Relaxed structures from a DFT study of interstitial H near the interface of SiO2 on the polar faces of 4H-SiC

They can include metastable forms and reference structures, such as a clean host or a free molecule. Learned potentials proposed many of the starting structures, and made any amorphous part.

A periodic cell (C91H9O63Si120, charge -1), relaxed in HSE06:
283
Lattice="11.0972 0 0 -0.4268 11.089 0 -0.8096 0.6209 25.9901" pbc="T T T"
C 4.058 4.634 0.507
C 3.165 7.625 0.633
C 7.964 1.045 0.744
C 4.935 1.637 0.651
C 0.967 5.299 0.729
C 6.153 6.863 0.707
C 8.271 9.031 0.712
C 10.851 0.113 0.78
C 1.887 2.381 0.773
C 10.015 3.051 0.802
C 7.035 3.888 0.778
C 9.179 6.066 0.807
C 0.179 8.29 0.809
C 5.305 9.818 0.786
C 2.317 10.562 0.767
Si 3.627 2.899 1.248
Si 2.749 5.851 1.183
Si 5.739 5.126 1.297
Si 4.874 8.087 1.343
Si 7.032 10.325 1.29
Si 1.46 0.661 1.399
Si 6.598 2.176 1.362
Si 0.608 3.579 1.403
Si 8.736 4.319 1.402
Si -0.232 6.583 1.44
Si 7.85 7.321 1.361
Si 1.892 8.819 1.355
Si 9.981 9.499 1.394
Si 4.035 11.047 1.368
Si 9.633 1.364 1.515
C 2.748 5.843 3.123
C 6.595 2.151 3.242
C 3.62 2.901 3.168
C 5.731 5.106 3.185
C 7.87 7.318 3.238
C 4.874 8.072 3.216
C 1.903 8.805 3.232
C 7.033 10.31 3.201
C 4.036 11.044 3.235
C 1.469 0.666 3.271
C 9.603 1.386 3.344
C 0.62 3.609 3.273
C 8.734 4.354 3.268
C -0.233 6.569 3.281
C 9.999 9.52 3.268
Si 5.31 3.387 3.848
Si 2.343 4.132 3.842
Si 4.453 6.335 3.82
Si 1.485 7.069 3.849
Si 6.17 0.428 3.868
Si 3.186 1.181 3.865
Si 0.213 1.895 3.934
Si 8.298 2.631 3.899
Si 10.444 4.844 3.899
Si 7.435 5.593 3.859
Si 9.576 7.802 3.896
Si 6.582 8.568 3.856
Si 3.606 9.315 3.865
Si 0.622 10.021 3.903
Si 8.725 10.747 3.911
C 5.316 3.375 5.745
C 2.349 4.147 5.743
C 7.446 5.591 5.747
C 4.483 6.313 5.693
C 1.45 7.062 5.714
C 6.567 8.559 5.745
C 3.614 9.346 5.73
C 6.173 0.419 5.756
C 3.184 1.183 5.763
C 0.204 1.897 5.802
C 8.298 2.63 5.775
C 10.439 4.844 5.773
C 9.573 7.806 5.774
C 0.633 10.016 5.787
C 8.722 10.751 5.786
Si 1.484 0.657 6.404
Si 9.581 1.392 6.387
Si 6.586 2.135 6.379
Si 3.607 2.907 6.386
Si 0.653 3.636 6.381
Si 8.729 4.359 6.374
Si 5.732 5.107 6.354
Si 2.779 5.918 6.411
Si -0.224 6.577 6.366
Si 7.849 7.333 6.362
Si 4.808 8.045 6.402
Si 1.959 8.747 6.418
Si 10.021 9.528 6.4
Si 7.007 10.264 6.396
Si 4.037 11.033 6.386
H 3.189 7.567 7.027
C 5.726 5.114 8.244
C -0.209 6.583 8.247
C 7.868 7.331 8.24
C 1.478 0.679 8.296
C 9.577 1.392 8.259
C 6.582 2.127 8.261
C 3.617 2.881 8.287
C 0.64 3.627 8.26
C 8.731 4.357 8.253
C 2.75 5.8 8.314
C 4.932 8.079 8.302
C 1.875 8.829 8.313
C 10.004 9.537 8.286
C 7.016 10.287 8.289
C 4.035 11.019 8.288
Si 10.041 3.105 8.845
Si 6.99 3.86 8.833
Si 9.168 6.118 8.821
Si 3.19 7.567 8.836
Si 7.876 0.919 8.912
Si 4.882 1.648 8.936
Si 1.91 2.405 8.92
Si 4.032 4.601 8.922
Si 1.052 5.34 8.916
Si 6.173 6.835 8.894
Si 0.192 8.308 8.906
Si 8.293 9.048 8.899
Si 5.316 9.787 8.928
Si 2.326 10.53 8.921
Si -0.663 11.266 8.905
C 10.053 3.093 10.709
C 6.984 3.847 10.685
C 9.162 6.121 10.672
C 7.879 0.923 10.825
C 1.908 2.412 10.831
C 4.043 4.607 10.83
C 1.047 5.342 10.826
C 6.169 6.826 10.792
C 3.193 7.569 10.802
C 0.189 8.294 10.798
C 8.293 9.046 10.798
C 5.309 9.79 10.833
C 2.329 10.53 10.811
C -0.668 11.274 10.8
C 4.88 1.651 10.869
Si 8.733 4.355 11.087
Si 1.473 0.677 11.406
Si 9.588 1.426 11.448
Si 6.606 2.165 11.445
Si 5.773 5.092 11.388
Si 2.767 5.853 11.438
Si -0.259 6.561 11.396
Si 7.882 7.299 11.385
Si 4.891 8.058 11.448
Si 1.904 8.793 11.404
Si 10.012 9.542 11.392
Si 7.019 10.281 11.437
Si 3.602 2.903 11.497
Si 0.604 3.623 11.454
Si 4.022 11 11.48
C 8.74 4.338 12.812
C 1.475 0.679 13.266
C 5.819 5.08 13.271
C -0.286 6.53 13.3
C 7.902 7.269 13.283
C 1.878 8.796 13.288
C 10.015 9.558 13.265
C 7.02 10.281 13.329
C 9.582 1.453 13.428
C 6.621 2.178 13.381
C 0.563 3.625 13.411
C 2.784 5.858 13.353
C 4.919 8.055 13.402
C 4.019 10.981 13.406
C 3.582 2.921 13.463
Si 10.194 4.792 13.84
Si 7.639 5.436 13.787
Si 9.596 7.813 13.842
Si 8.356 2.881 13.868
Si 4.553 6.298 13.913
Si 1.423 7.071 13.886
Si 0.619 10.044 13.877
Si 8.729 10.775 13.925
Si 6.169 0.43 13.961
Si 3.16 1.148 13.959
Si 0.223 1.873 13.989
Si 5.348 3.414 13.956
Si 2.247 4.198 14.033
Si 6.662 8.525 13.953
Si 3.555 9.213 14.025
C 8.72 4.405 15.128
H 1.266 7.143 15.335
O 4.786 6.161 15.547
O 9.539 7.944 15.475
O 0.67 10.211 15.525
O 6.065 0.446 15.581
O 2.949 1.029 15.592
O 5.508 3.626 15.591
O 6.99 8.562 15.588
O 3.325 8.942 15.649
O 8.734 10.514 15.559
O 0.421 1.654 15.654
O 1.994 4.484 15.655
Si 8.486 9.003 16.116
Si 1.525 0.541 16.21
H 8.703 4.445 16.213
Si 5.18 4.913 16.509
Si 6.212 0.755 17.14
H 10.39 1.757 17.073
Si 2.398 5.137 17.085
O 2.44 6.752 17.09
Si 3.071 8.248 17.103
O 7.441 1.78 17.329
O 3.877 4.574 17.404
O 6.264 5.277 17.648
O 4.879 1.468 17.739
O 8.745 8.947 17.687
O 4.525 8.193 17.795
O 1.217 11.49 17.814
O 10.012 1.555 17.939
O 6.056 10.415 17.867
O 2.075 9.095 18.061
O 1.504 4.595 18.32
Si 8.603 2.16 18.382
O 8.708 3.782 18.512
Si 5.567 9.076 18.637
O 8.937 6.483 18.71
Si 8.38 7.992 18.929
Si 1.473 10.319 18.93
O 6.771 8.078 19.041
Si 4.542 2.222 19.135
Si 5.866 5.04 19.239
O 2.982 2.61 19.272
O 5.47 3.489 19.413
Si 8.683 5.076 19.485
Si 1.879 3.719 19.643
H 4.819 5.94 19.712
O 0.067 10.018 19.655
O 8.177 1.462 19.778
O 4.856 9.559 19.99
O 7.207 5.231 20.127
O 0.522 3.018 20.18
O 2.506 10.661 20.153
O 4.951 1.167 20.278
O 9.041 8.598 20.256
O 9.773 4.854 20.648
Si 4.053 10.77 20.668
Si 10.088 9.687 20.814
O 2.432 4.662 20.869
Si 8.674 1.165 21.279
Si -0.517 3.602 21.288
O 9.246 10.977 21.307
O 9.544 2.46 21.73
O 1.05 6.696 21.76
O -0.245 9.007 22.068
O 7.348 0.941 22.199
Si 1.656 5.248 22.174
O 4.518 10.69 22.216
O 0.416 4.217 22.48
Si 0.194 7.63 22.767
Si 5.624 11.535 23.066
O 9.972 6.785 23.22
O 2.536 5.498 23.505
O 5.224 1.579 23.834
O 1.148 7.92 24.043
O 8.837 4.453 24.121
O 4.112 3.702 24.229
O 9.758 2.03 24.336
O 5.07 5.999 24.317
O 3.93 8.188 24.28
O 6.668 8.256 24.297
O 2.373 10.117 24.344
O 6.168 10.658 24.291
O -0.002 11.253 24.349
O 2.631 1.58 24.375
O 8.709 10.381 24.356
Si 9.587 5.872 24.492
Si 3.678 5.176 24.618
Si 4.08 2.208 24.762
Si 5.313 7.519 24.836
Si 2.437 8.565 24.781
Si 7.311 9.679 24.852
Si 1.497 11.325 24.922
Si 9.632 11.63 24.913
Si 8.8 3.119 25.074
O -0.102 5.672 25.306
O 7.451 2.139 25.356
O 8.537 6.752 25.362
H 0.993 3.009 25.67
H 6.261 4.491 25.675
H -0.652 8.872 25.705
H 4.47 10.45 25.685

A periodic cell (C182H17O126Si240, charge +1), relaxed in HSE06:
565
Lattice="10.6704 11.089 0 -11.524 11.089 0 -0.8096 0.6209 25.9901" pbc="T T T"
C 4.055 4.63 0.503
C 3.63 15.723 0.512
C 3.163 7.625 0.628
C 2.738 18.713 0.636
C 0.962 5.297 0.722
C -4.945 6.863 0.711
C 6.151 6.862 0.708
C -2.826 9.03 0.709
C 8.268 9.03 0.711
C -3.561 12.133 0.74
C 7.534 12.136 0.743
C -6.591 12.72 0.654
C 4.506 12.724 0.656
C 0.54 16.389 0.733
C 1.883 2.378 0.769
C -1.086 3.051 0.801
C -1.916 6.067 0.812
C 0.179 8.29 0.812
C -5.794 9.815 0.79
C 5.302 9.82 0.786
C -8.782 10.559 0.77
C 2.316 10.562 0.768
C -0.674 11.202 0.777
C 10.421 11.201 0.778
C 1.458 13.471 0.772
C -1.512 14.14 0.802
C -4.492 14.974 0.782
C 6.603 14.98 0.789
C -2.342 17.155 0.816
C -0.248 19.378 0.815
Si 2.742 5.849 1.152
Si -7.9 13.982 1.233
Si 3.199 13.989 1.24
Si 2.322 16.941 1.178
Si -6.225 8.085 1.339
Si 4.871 8.09 1.322
Si 1.89 8.821 1.344
Si -4.066 10.324 1.277
Si 7.032 10.328 1.276
Si -5.79 16.212 1.281
Si 5.306 16.219 1.3
Si 0.603 3.577 1.391
Si -2.363 4.32 1.397
Si -0.23 6.585 1.439
Si -3.247 7.321 1.354
Si -1.12 9.501 1.382
Si -7.066 11.04 1.367
Si 4.031 11.047 1.365
Si -10.068 11.748 1.389
Si 1.03 11.752 1.388
Si -4.929 13.259 1.354
Si 6.167 13.266 1.359
Si 0.178 14.669 1.395
Si -2.788 15.406 1.395
Si -0.655 17.673 1.444
Si -3.674 18.41 1.353
Si 1.466 19.906 1.351
Si -1.546 20.588 1.384
Si -1.893 12.453 1.506
Si 9.204 12.454 1.507
C 2.731 5.837 3.109
C 2.321 16.932 3.13
C -3.222 7.319 3.237
C -6.222 8.072 3.222
C 4.868 8.073 3.215
C 1.901 8.807 3.236
C -4.065 10.31 3.195
C 7.029 10.314 3.198
C -7.065 11.034 3.247
C 4.032 11.039 3.246
C -4.931 13.235 3.241
C 6.166 13.242 3.244
C -7.907 13.983 3.165
C 3.192 13.989 3.167
C -5.804 16.193 3.19
C 5.299 16.201 3.2
C -3.657 18.406 3.243
C 1.475 19.893 3.238
C 0.618 3.607 3.271
C -2.362 4.358 3.269
C -0.223 6.572 3.295
C -1.1 9.521 3.264
C -10.059 11.754 3.267
C 1.04 11.758 3.268
C -1.924 12.475 3.34
C 9.173 12.476 3.341
C 0.19 14.698 3.272
C -2.793 15.443 3.27
C -0.653 17.66 3.297
C -1.53 20.608 3.266
Si 4.42 6.331 3.736
Si 2.338 4.12 3.815
Si 1.492 7.075 3.844
Si -4.508 8.57 3.837
Si 6.586 8.578 3.829
Si -6.218 14.463 3.834
Si 4.88 14.479 3.846
Si 1.912 15.216 3.825
Si -4.09 16.677 3.848
Si 4.018 17.43 3.826
Si 0.209 1.893 3.924
Si -0.654 4.844 3.893
Si -3.662 5.595 3.856
Si -1.519 7.805 3.889
Si -7.493 9.304 3.868
Si 3.598 9.316 3.856
Si 0.612 10.029 3.881
Si -2.375 10.749 3.902
Si 8.724 10.751 3.902
Si -5.355 11.511 3.863
Si 5.741 11.523 3.864
Si -8.343 12.261 3.858
Si 2.754 12.274 3.858
Si -0.219 12.985 3.925
Si -3.227 13.717 3.893
Si 7.87 13.724 3.894
Si -1.081 15.932 3.895
Si 1.068 18.16 3.855
Si -1.946 18.892 3.891
Si 0.188 21.112 3.884
H 5.544 6.692 5.574
C 2.367 4.14 5.732
C -3.654 5.596 5.746
C 4.493 6.348 5.68
C 1.519 7.075 5.745
C -4.506 8.561 5.736
C 6.572 8.57 5.744
C -6.215 14.431 5.739
C 4.885 14.473 5.745
C 1.914 15.218 5.735
C 4.025 17.433 5.729
C 1.063 18.162 5.749
C 0.207 1.903 5.797
C -0.648 4.851 5.771
C -1.505 7.806 5.771
C -7.492 9.301 5.761
C 3.584 9.334 5.756
C 0.616 10.033 5.775
C -2.376 10.753 5.781
C 8.724 10.757 5.782
C -5.355 11.493 5.754
C 5.741 11.511 5.756
C -8.345 12.256 5.76
C 2.752 12.273 5.761
C -0.229 12.987 5.798
C -3.23 13.717 5.773
C 7.872 13.723 5.772
C -1.084 15.938 5.772
C -4.098 16.675 5.753
C -1.949 18.894 5.772
C 0.19 21.116 5.777
Si 0.644 3.634 6.383
Si -2.369 4.363 6.373
Si 2.749 5.843 6.407
Si -0.212 6.577 6.372
Si -3.23 7.325 6.362
Si -6.212 8.065 6.372
Si 4.857 8.197 6.427
Si 1.893 8.811 6.395
Si -1.091 9.532 6.401
Si -4.082 10.269 6.398
Si 7.019 10.294 6.402
Si -7.062 11.019 6.393
Si 4.032 11.057 6.396
Si -10.045 11.752 6.406
Si 1.052 11.762 6.406
Si -1.944 12.48 6.388
Si 9.154 12.49 6.388
Si -4.93 13.198 6.382
Si 6.16 13.235 6.38
Si -7.916 13.964 6.393
Si 3.184 13.991 6.389
Si 0.214 14.718 6.383
Si -2.789 15.441 6.377
Si -5.758 16.084 6.405
Si 5.302 16.203 6.361
Si 2.335 16.935 6.384
Si -0.644 17.667 6.373
Si -3.657 18.417 6.375
Si 1.479 19.885 6.391
Si -1.515 20.62 6.402
C -2.363 4.36 8.248
C -0.205 6.585 8.244
C -3.233 7.334 8.235
C 5.3 16.203 8.242
C -0.64 17.672 8.246
C -3.664 18.423 8.24
C 0.651 3.631 8.256
C 2.775 5.848 8.279
C -6.21 8.065 8.264
C 4.881 8.073 8.279
C -9.19 8.797 8.279
C 1.907 8.802 8.28
C -1.086 9.537 8.282
C -4.083 10.278 8.287
C 7.014 10.284 8.289
C -7.063 11.02 8.286
C 4.034 11.028 8.288
C -10.045 11.759 8.292
C 1.053 11.762 8.293
C -1.947 12.48 8.258
C 9.153 12.483 8.256
C -4.942 13.21 8.26
C 6.155 13.219 8.26
C -7.91 13.971 8.286
C 3.187 13.979 8.285
C 0.218 14.719 8.258
C -2.793 15.446 8.25
C -5.8 16.193 8.252
C 2.332 16.933 8.279
C -1.514 20.625 8.283
Si -1.055 3.108 8.849
Si -1.933 6.117 8.824
Si -4.522 14.934 8.847
Si 6.566 14.951 8.836
Si -2.358 17.203 8.828
Si 1.052 5.347 8.912
Si -4.932 6.833 8.888
Si -7.907 7.567 8.917
Si 3.181 7.575 8.931
Si 0.196 8.305 8.904
Si -2.8 9.046 8.905
Si -5.788 9.782 8.924
Si 5.312 9.804 8.937
Si -8.765 10.521 8.918
Si 2.331 10.531 8.92
Si -11.761 11.267 8.91
Si -0.664 11.268 8.91
Si -3.647 12.002 8.92
Si 7.451 12.015 8.919
Si -6.64 12.734 8.945
Si 4.457 12.75 8.945
Si -9.614 13.487 8.928
Si 1.484 13.494 8.927
Si -1.48 14.193 8.852
Si -7.492 15.686 8.931
Si 3.608 15.701 8.919
Si 0.628 16.437 8.913
Si -5.355 17.922 8.892
Si -0.228 19.39 8.903
Si -3.225 20.139 8.908
C -1.041 3.095 10.706
C -1.931 6.122 10.668
C -1.469 14.182 10.708
C -4.54 14.935 10.688
C 6.558 14.939 10.683
C -2.361 17.21 10.671
C 1.057 5.345 10.815
C -4.93 6.832 10.782
C -7.903 7.568 10.819
C 3.193 7.57 10.823
C 0.195 8.297 10.789
C -2.801 9.046 10.795
C -5.787 9.784 10.824
C 5.31 9.787 10.829
C -8.769 10.524 10.802
C 2.329 10.526 10.803
C -11.765 11.275 10.797
C -0.667 11.275 10.798
C -3.644 12.011 10.825
C 7.453 12.015 10.825
C -9.615 13.499 10.828
C 1.483 13.501 10.829
C -7.486 15.697 10.825
C 3.613 15.7 10.822
C 0.626 16.432 10.818
C -5.36 17.919 10.78
C -0.232 19.384 10.789
C -3.229 20.135 10.797
C -6.643 12.739 10.868
C 4.454 12.742 10.868
Si -2.363 4.356 11.09
Si -2.788 15.443 11.095
Si -5.325 5.095 11.388
Si -0.257 6.563 11.396
Si -3.214 7.3 11.386
Si -9.199 8.799 11.419
Si 1.895 8.803 11.422
Si -1.084 9.544 11.396
Si -4.077 10.279 11.441
Si 7.023 10.284 11.444
Si -10.051 11.764 11.408
Si 1.045 11.768 11.409
Si -5.752 16.181 11.392
Si -0.683 17.651 11.398
Si -3.641 18.389 11.388
Si -1.509 20.632 11.396
Si -1.508 1.428 11.455
Si 0.605 3.622 11.457
Si 2.765 5.844 11.459
Si -6.195 8.06 11.464
Si 4.901 8.063 11.469
Si -7.075 10.996 11.482
Si 4.021 11.003 11.485
Si -1.936 12.515 11.456
Si -4.918 13.25 11.455
Si 6.18 13.257 11.452
Si -7.923 13.987 11.505
Si 3.175 13.994 11.503
Si 0.178 14.712 11.458
Si 2.339 16.934 11.454
C -2.356 4.338 12.812
C -2.784 15.426 12.815
C -5.278 5.082 13.264
C -0.284 6.531 13.293
C -3.195 7.268 13.278
C -9.219 8.796 13.29
C 1.878 8.797 13.292
C -1.08 9.558 13.261
C -4.077 10.28 13.326
C 7.02 10.282 13.327
C -10.048 11.767 13.261
C 1.049 11.768 13.262
C -5.706 16.17 13.265
C -0.712 17.62 13.295
C -3.624 18.357 13.279
C -1.508 20.647 13.261
C -1.514 1.453 13.426
C 0.564 3.627 13.405
C 2.785 5.859 13.356
C -6.177 8.055 13.402
C 4.92 8.056 13.403
C -7.078 10.979 13.402
C 4.019 10.982 13.403
C -1.941 12.541 13.428
C -4.903 13.267 13.381
C 6.195 13.268 13.38
C 0.137 14.715 13.407
C 2.358 16.948 13.355
C -7.942 14.011 13.461
C 3.156 14.012 13.461
Si -0.903 4.792 13.841
Si -3.458 5.436 13.788
Si -1.501 7.814 13.842
Si -1.33 15.881 13.843
Si -3.885 16.525 13.79
Si -1.928 18.903 13.843
Si -2.741 2.882 13.871
Si -6.541 6.298 13.919
Si 4.556 6.298 13.921
Si 1.42 7.072 13.893
Si -10.479 10.046 13.882
Si 0.617 10.048 13.883
Si -2.368 10.774 13.928
Si 8.73 10.775 13.928
Si -3.168 13.97 13.874
Si 0.994 18.161 13.893
Si 0.225 1.873 13.991
Si 2.245 4.197 14.041
Si -4.432 8.525 13.957
Si 6.665 8.527 13.959
Si -7.542 9.214 14.033
Si 3.554 9.216 14.035
Si -5.355 11.518 13.967
Si 5.743 11.521 13.967
Si -8.363 12.235 13.962
Si 2.733 12.238 13.962
Si -0.202 12.963 13.992
Si -6.175 14.504 13.96
Si 4.922 14.506 13.959
Si 1.819 15.287 14.041
C -2.376 4.407 15.128
C -2.804 15.496 15.13
H 1.259 7.142 15.341
H 0.833 18.231 15.34
O -6.304 6.161 15.545
O 4.795 6.162 15.546
O -1.557 7.943 15.47
O -10.429 10.215 15.524
O 0.668 10.216 15.524
O -1.986 19.032 15.471
O 0.427 1.658 15.648
O -4.103 8.559 15.585
O 6.993 8.562 15.586
O -7.774 8.937 15.647
O 3.323 8.937 15.648
O -2.362 10.51 15.555
O 8.736 10.511 15.556
O -5.463 11.534 15.581
O 5.634 11.535 15.581
O -8.574 12.116 15.589
O 2.523 12.117 15.589
O -0.001 12.747 15.649
O -6.012 14.721 15.587
O 5.086 14.721 15.587
O 1.986 4.488 15.653
O 1.56 15.577 15.654
Si -2.609 9.001 16.122
Si -3.036 20.091 16.124
H -2.394 4.448 16.213
Si -9.998 11.632 16.217
Si 1.099 11.634 16.218
H -2.822 15.537 16.215
Si -6.342 16.004 16.517
Si 4.755 16.004 16.516
H -0.704 1.772 17.088
Si 2.394 5.137 17.091
O 2.439 6.751 17.082
Si -8.026 8.247 17.11
Si 3.071 8.247 17.111
Si -5.308 11.84 17.146
Si 5.788 11.84 17.146
H -1.13 12.861 17.089
Si 1.968 16.226 17.092
O 2.012 17.84 17.084
O -4.078 12.865 17.323
O 7.019 12.865 17.323
O -7.652 15.659 17.395
O 3.447 15.659 17.396
O -4.833 5.278 17.65
O -2.347 8.943 17.688
O -6.641 12.552 17.742
O 4.455 12.552 17.742
O -5.26 16.367 17.652
O -2.774 20.033 17.689
O -6.571 8.191 17.793
O 4.526 8.191 17.794
O -9.879 11.492 17.816
O 1.219 11.493 17.816
O -1.085 1.548 17.945
O -5.035 10.407 17.86
O 6.06 10.407 17.86
O -1.512 12.638 17.946
O -9.025 9.097 18.057
O 2.072 9.098 18.057
O 1.501 4.591 18.322
O 1.076 15.681 18.324
Si -2.922 13.248 18.384
Si 8.175 13.247 18.384
O -2.389 3.78 18.507
O -2.816 14.87 18.508
Si -5.526 9.072 18.638
Si 5.571 9.072 18.639
O -2.156 6.479 18.707
O -2.583 17.569 18.708
Si -2.714 7.986 18.932
Si -9.625 10.319 18.934
Si 1.472 10.32 18.934
Si -3.14 19.076 18.934
O -4.323 8.073 19.038
O -4.75 19.163 19.039
Si -6.979 13.307 19.139
Si 4.118 13.309 19.14
Si -5.228 5.039 19.245
Si -5.655 16.128 19.247
O -8.54 13.696 19.269
O 2.558 13.697 19.272
O -6.052 14.576 19.411
O 5.047 14.576 19.41
Si -2.411 5.073 19.483
Si -2.837 16.163 19.484
Si 1.879 3.711 19.644
Si 1.454 14.802 19.647
H -6.278 5.938 19.716
O 0.065 10.02 19.654
H -6.704 17.026 19.718
O -0.362 21.109 19.655
O 7.744 12.55 19.779
O -3.355 12.551 19.779
O -6.237 9.559 19.988
O 4.859 9.559 19.989
O -3.885 5.23 20.129
O -4.312 16.318 20.13
O 0.524 3.01 20.183
O -8.59 10.658 20.153
O 2.507 10.659 20.154
O 0.098 14.1 20.185
O -2.054 8.594 20.259
O -6.572 12.255 20.284
O 4.526 12.255 20.284
O -2.48 19.683 20.261
O -1.32 4.851 20.645
O -1.746 15.94 20.646
Si -7.043 10.767 20.666
Si 4.054 10.768 20.666
Si -1.011 9.689 20.811
Si -1.436 20.777 20.813
O 2.432 4.658 20.869
O 2.006 15.747 20.873
Si -0.518 3.597 21.286
O -1.854 10.976 21.309
O 9.244 10.975 21.311
Si -2.852 12.254 21.277
Si 8.246 12.252 21.277
Si -0.944 14.688 21.288
O -1.555 2.458 21.734
O -1.982 13.548 21.734
O 1.053 6.697 21.76
O 0.628 17.786 21.764
O -0.244 9.013 22.069
O -0.669 20.101 22.071
Si 1.651 5.244 22.167
O -6.581 10.682 22.218
O 4.515 10.684 22.218
O -4.174 12.026 22.206
O 6.923 12.026 22.207
Si 1.227 16.333 22.173
O 0.411 4.217 22.482
O -0.015 15.306 22.485
Si 0.192 7.634 22.757
Si -0.232 18.723 22.762
Si -5.474 11.527 23.06
Si 5.623 11.529 23.06
O -1.126 6.79 23.219
O -1.551 17.88 23.224
O 2.533 5.494 23.504
O 2.106 16.582 23.51
O -6.299 12.655 23.842
O 4.798 12.657 23.843
O 1.143 7.919 24.045
O 0.717 19.009 24.05
O -2.275 4.462 24.128
O -2.696 15.553 24.13
O -7.402 14.787 24.238
O 3.695 14.791 24.243
O -1.342 2.034 24.339
O -6.024 5.996 24.326
O -7.166 8.186 24.287
O -4.424 8.247 24.303
O 3.932 8.187 24.282
O 2.378 10.12 24.346
O -4.933 10.652 24.295
O 6.163 10.653 24.296
O -1.766 13.124 24.339
O -6.451 17.084 24.323
O -4.849 19.337 24.302
O -8.719 10.117 24.351
O -2.387 10.379 24.358
O -11.101 11.251 24.353
O -0.003 11.252 24.351
O -8.899 12.672 24.383
O 2.2 12.675 24.383
O -2.815 21.467 24.36
Si -1.512 5.876 24.484
Si -1.933 16.967 24.49
Si -7.847 16.26 24.602
Si 3.25 16.264 24.612
Si -5.783 7.517 24.834
Si 5.314 7.517 24.827
Si -8.661 8.563 24.775
Si 2.434 8.565 24.765
Si -3.786 9.676 24.844
Si 7.311 9.677 24.844
Si -7.443 13.289 24.756
Si 3.655 13.294 24.759
Si -9.6 11.323 24.917
Si 1.497 11.327 24.914
Si -1.468 11.631 24.903
Si 9.629 11.631 24.904
Si -2.304 3.122 25.067
Si -2.728 14.212 25.067
O -0.106 5.657 25.306
O -0.528 16.754 25.314
O -2.54 6.768 25.372
O -4.076 13.232 25.357
O 7.018 13.232 25.359
O -2.969 17.855 25.375
H 0.99 3.007 25.665
H -0.651 8.866 25.708
H -6.633 10.447 25.687
H 4.465 10.457 25.684
H 0.566 14.101 25.668
H -5.268 15.579 25.678
H 5.823 15.589 25.684
H -1.076 19.952 25.711
